Relaxed structures: Zr9Mo4O3

In Zr9Mo4O3, one Zr atom in 18 (14-fold site) was replaced by Hf or Ta. All runs used one cell of 32 atoms, in which the atoms and the lattice relaxed.

Zr9Mo4O3 (P63/mmc), relaxed in PBEsol (our DFT code):
{"group": "P6_3/mmc", "cell": {"a": 8.549, "c": 8.457}, "sites": [["Mo", "2a", 0, 0, 0], ["Mo", "6h", 0.108, 0.2161, 0.75], ["O", "6g", 0, 0.5, 0], ["Zr", "6h", 0.0918, 0.5459, 0.75], ["Zr", "12k", 0.2054, 0.4108, 0.0615]]}

Zr9Mo4O3 (P63/mmc), relaxed in BEEF-vdW (VASP):
{"group": "P6_3/mmc", "cell": {"a": 8.682, "c": 8.552}, "sites": [["Mo", "2a", 0, 0, 0], ["Mo", "6h", 0.1081, 0.2162, 0.75], ["O", "6g", 0, 0.5, 0], ["Zr", "6h", 0.0928, 0.5464, 0.75], ["Zr", "12k", 0.2049, 0.4098, 0.0624]]}

Zr9Mo4O3 (P63/mmc), relaxed in r2SCAN+D3(BJ)-ATM (our DFT code):
{"group": "P6_3/mmc", "cell": {"a": 8.626, "c": 8.476}, "sites": [["Mo", "2a", 0, 0, 0], ["Mo", "6h", 0.1078, 0.2155, 0.75], ["O", "6g", 0, 0.5, 0], ["Zr", "6h", 0.0925, 0.5463, 0.75], ["Zr", "12k", 0.2053, 0.4106, 0.0622]]}

Zr9Mo4O3 (P63/mmc), relaxed in HSE06 (our DFT code):
{"group": "P6_3/mmc", "cell": {"a": 8.641, "c": 8.431}, "sites": [["Mo", "2a", 0, 0, 0], ["Mo", "6h", 0.1074, 0.2149, 0.75], ["O", "6g", 0, 0.5, 0], ["Zr", "6h", 0.0922, 0.5461, 0.75], ["Zr", "12k", 0.2051, 0.4102, 0.0622]]}

Hf substituting for Zr (14-fold site) in Zr9Mo4O3 (P63/mmc), 1 in 18, relaxed in r2SCAN (our DFT code):
{"group": "Amm2", "cell": {"a": 8.479, "b": 8.647, "c": 14.994}, "sites": [["Hf", "2a", 0, 0, 0.5453], ["Mo", "2a", 0, 0, 0.8926], ["Mo", "2b", 0.5, 0, 0.1077], ["Mo", "4c", 0.2499, 0, 0.0001], ["Mo", "4d", 0, 0.1628, 0.0538], ["Mo", "4e", 0.5, 0.162, 0.9465], ["O", "4c", 0.248, 0, 0.5001], ["O", "8f", 0.2499, 0.2497, 0.7501], ["Zr", "2b", 0.5, 0, 0.4538], ["Zr", "4c", 0.1878, 0, 0.2051], ["Zr", "4c", 0.3123, 0, 0.7954], ["Zr", "4d", 0, 0.1797, 0.7263], ["Zr", "4e", 0.5, 0.1804, 0.2729], ["Zr", "8f", 0.1872, 0.1921, 0.3973], ["Zr", "8f", 0.3118, 0.1918, 0.6026]]}

Hf substituting for Zr (14-fold site) in Zr9Mo4O3 (P63/mmc), 1 in 18, relaxed in PBEsol (our DFT code):
{"group": "Amm2", "cell": {"a": 8.448, "b": 8.54, "c": 14.821}, "sites": [["Hf", "2a", 0, 0, 0.5453], ["Mo", "2a", 0, 0, 0.8921], ["Mo", "2b", 0.5, 0, 0.108], ["Mo", "4c", 0.2498, 0, 0], ["Mo", "4d", 0, 0.1629, 0.0539], ["Mo", "4e", 0.5, 0.1623, 0.9462], ["O", "4c", 0.2484, 0, 0.5003], ["O", "8f", 0.2499, 0.2499, 0.75], ["Zr", "2b", 0.5, 0, 0.4544], ["Zr", "4c", 0.1884, 0, 0.2054], ["Zr", "4c", 0.3116, 0, 0.7949], ["Zr", "4d", 0, 0.1805, 0.7264], ["Zr", "4e", 0.5, 0.181, 0.2731], ["Zr", "8f", 0.1878, 0.1917, 0.3972], ["Zr", "8f", 0.3113, 0.1916, 0.6028]]}

Hf substituting for Zr (14-fold site) in Zr9Mo4O3 (P63/mmc), 1 in 18, relaxed in BEEF-vdW (VASP):
{"group": "Amm2", "cell": {"a": 8.536, "b": 8.676, "c": 15.046}, "sites": [["Hf", "2a", 0, 0, 0.5456], ["Mo", "2a", 0, 0, 0.892], ["Mo", "2b", 0.5, 0, 0.1081], ["Mo", "4c", 0.2498, 0, 0], ["Mo", "4d", 0, 0.1633, 0.0539], ["Mo", "4e", 0.5, 0.1625, 0.9462], ["O", "4c", 0.2475, 0, 0.5004], ["O", "8f", 0.2499, 0.2499, 0.75], ["Zr", "2b", 0.5, 0, 0.4538], ["Zr", "4c", 0.1874, 0, 0.2048], ["Zr", "4c", 0.3127, 0, 0.7954], ["Zr", "4d", 0, 0.1796, 0.7261], ["Zr", "4e", 0.5, 0.1801, 0.2733], ["Zr", "8f", 0.1869, 0.1925, 0.3974], ["Zr", "8f", 0.3122, 0.1923, 0.6025]]}

Hf substituting for Zr (14-fold site) in Zr9Mo4O3 (P63/mmc), 1 in 18, relaxed in r2SCAN+D3(BJ)-ATM (our DFT code):
{"group": "Amm2", "cell": {"a": 8.462, "b": 8.621, "c": 14.95}, "sites": [["Hf", "2a", 0, 0, 0.5453], ["Mo", "2a", 0, 0, 0.8925], ["Mo", "2b", 0.5, 0, 0.1078], ["Mo", "4c", 0.2499, 0, 0.0001], ["Mo", "4d", 0, 0.1627, 0.0538], ["Mo", "4e", 0.5, 0.1619, 0.9464], ["O", "4c", 0.2481, 0, 0.5002], ["O", "8f", 0.2499, 0.2497, 0.7501], ["Zr", "2b", 0.5, 0, 0.4539], ["Zr", "4c", 0.1877, 0, 0.2053], ["Zr", "4c", 0.3123, 0, 0.7951], ["Zr", "4d", 0, 0.1799, 0.726], ["Zr", "4e", 0.5, 0.1804, 0.2732], ["Zr", "8f", 0.1871, 0.1918, 0.3972], ["Zr", "8f", 0.3119, 0.1915, 0.6027]]}

Hf substituting for Zr (14-fold site) in Zr9Mo4O3 (P63/mmc), 1 in 18, relaxed in HSE06 (our DFT code):
{"group": "Amm2", "cell": {"a": 8.422, "b": 8.637, "c": 14.972}, "sites": [["Hf", "2a", 0, 0, 0.5453], ["Mo", "2a", 0, 0, 0.8928], ["Mo", "2b", 0.5, 0, 0.1075], ["Mo", "4c", 0.2499, 0, 0.0001], ["Mo", "4d", 0, 0.1621, 0.0536], ["Mo", "4e", 0.5, 0.1614, 0.9466], ["O", "4c", 0.2487, 0, 0.5002], ["O", "8f", 0.2499, 0.2498, 0.7501], ["Zr", "2b", 0.5, 0, 0.454], ["Zr", "4c", 0.1881, 0, 0.205], ["Zr", "4c", 0.3121, 0, 0.7953], ["Zr", "4d", 0, 0.1805, 0.7263], ["Zr", "4e", 0.5, 0.1809, 0.2729], ["Zr", "8f", 0.1874, 0.1922, 0.3973], ["Zr", "8f", 0.3119, 0.1919, 0.6026]]}

Ta substituting for Zr (14-fold site) in Zr9Mo4O3 (P63/mmc), 1 in 18, relaxed in r2SCAN (our DFT code):
{"group": "Amm2", "cell": {"a": 8.473, "b": 8.601, "c": 14.984}, "sites": [["Mo", "2a", 0, 0, 0.8933], ["Mo", "2b", 0.5, 0, 0.108], ["Mo", "4c", 0.2501, 0, 0.0004], ["Mo", "4d", 0, 0.1647, 0.0536], ["Mo", "4e", 0.5, 0.1623, 0.9468], ["O", "4c", 0.2449, 0, 0.5009], ["O", "8f", 0.2495, 0.2494, 0.7501], ["Ta", "2a", 0, 0, 0.5435], ["Zr", "2b", 0.5, 0, 0.4544], ["Zr", "4c", 0.1869, 0, 0.205], ["Zr", "4c", 0.3133, 0, 0.7962], ["Zr", "4d", 0, 0.1773, 0.7245], ["Zr", "4e", 0.5, 0.1798, 0.2727], ["Zr", "8f", 0.1857, 0.1909, 0.3973], ["Zr", "8f", 0.3095, 0.1902, 0.6027]]}

Ta substituting for Zr (14-fold site) in Zr9Mo4O3 (P63/mmc), 1 in 18, relaxed in PBEsol (our DFT code):
{"group": "Amm2", "cell": {"a": 8.43, "b": 8.504, "c": 14.827}, "sites": [["Mo", "2a", 0, 0, 0.8928], ["Mo", "2b", 0.5, 0, 0.1086], ["Mo", "4c", 0.2506, 0, 0.0005], ["Mo", "4d", 0, 0.1649, 0.0538], ["Mo", "4e", 0.5, 0.1632, 0.9465], ["O", "4c", 0.2455, 0, 0.501], ["O", "8f", 0.2496, 0.249, 0.7501], ["Ta", "2a", 0, 0, 0.5429], ["Zr", "2b", 0.5, 0, 0.4548], ["Zr", "4c", 0.187, 0, 0.2052], ["Zr", "4c", 0.3129, 0, 0.796], ["Zr", "4d", 0, 0.1774, 0.7248], ["Zr", "4e", 0.5, 0.1803, 0.2724], ["Zr", "8f", 0.1863, 0.1911, 0.3973], ["Zr", "8f", 0.3089, 0.1901, 0.6028]]}

Ta substituting for Zr (14-fold site) in Zr9Mo4O3 (P63/mmc), 1 in 18, relaxed in BEEF-vdW (VASP):
{"group": "Amm2", "cell": {"a": 8.529, "b": 8.635, "c": 15.037}, "sites": [["Mo", "2a", 0, 0, 0.8926], ["Mo", "2b", 0.5, 0, 0.1086], ["Mo", "4c", 0.2501, 0, 0.0004], ["Mo", "4d", 0, 0.1651, 0.0537], ["Mo", "4e", 0.5, 0.1631, 0.9465], ["O", "4c", 0.2454, 0, 0.501], ["O", "8f", 0.2495, 0.2494, 0.7501], ["Ta", "2a", 0, 0, 0.544], ["Zr", "2b", 0.5, 0, 0.4541], ["Zr", "4c", 0.1865, 0, 0.2047], ["Zr", "4c", 0.3136, 0, 0.7964], ["Zr", "4d", 0, 0.1771, 0.7245], ["Zr", "4e", 0.5, 0.1797, 0.2729], ["Zr", "8f", 0.1853, 0.1914, 0.3975], ["Zr", "8f", 0.3101, 0.1907, 0.6025]]}

Ta substituting for Zr (14-fold site) in Zr9Mo4O3 (P63/mmc), 1 in 18, relaxed in r2SCAN+D3(BJ)-ATM (our DFT code):
{"group": "Amm2", "cell": {"a": 8.454, "b": 8.578, "c": 14.939}, "sites": [["Mo", "2a", 0, 0, 0.8931], ["Mo", "2b", 0.5, 0, 0.1082], ["Mo", "4c", 0.2503, 0, 0.0004], ["Mo", "4d", 0, 0.1647, 0.0536], ["Mo", "4e", 0.5, 0.1627, 0.9467], ["O", "4c", 0.2451, 0, 0.5011], ["O", "8f", 0.2495, 0.2492, 0.75], ["Ta", "2a", 0, 0, 0.5437], ["Zr", "2b", 0.5, 0, 0.4543], ["Zr", "4c", 0.1867, 0, 0.2051], ["Zr", "4c", 0.3134, 0, 0.796], ["Zr", "4d", 0, 0.1771, 0.7245], ["Zr", "4e", 0.5, 0.1798, 0.2728], ["Zr", "8f", 0.1855, 0.1908, 0.3973], ["Zr", "8f", 0.3098, 0.19, 0.6028]]}

Ta substituting for Zr (14-fold site) in Zr9Mo4O3 (P63/mmc), 1 in 18, relaxed in HSE06 (our DFT code):
{"group": "Amm2", "cell": {"a": 8.418, "b": 8.586, "c": 14.953}, "sites": [["Mo", "2a", 0, 0, 0.8936], ["Mo", "2b", 0.5, 0, 0.1081], ["Mo", "4c", 0.2504, 0, 0.0004], ["Mo", "4d", 0, 0.1643, 0.0534], ["Mo", "4e", 0.5, 0.1622, 0.9468], ["O", "4c", 0.2456, 0, 0.5011], ["O", "8f", 0.2496, 0.2492, 0.7501], ["Ta", "2a", 0, 0, 0.5431], ["Zr", "2b", 0.5, 0, 0.4547], ["Zr", "4c", 0.1869, 0, 0.2047], ["Zr", "4c", 0.3131, 0, 0.7964], ["Zr", "4d", 0, 0.1776, 0.7246], ["Zr", "4e", 0.5, 0.18, 0.2726], ["Zr", "8f", 0.1858, 0.191, 0.3974], ["Zr", "8f", 0.3094, 0.19, 0.6026]]}
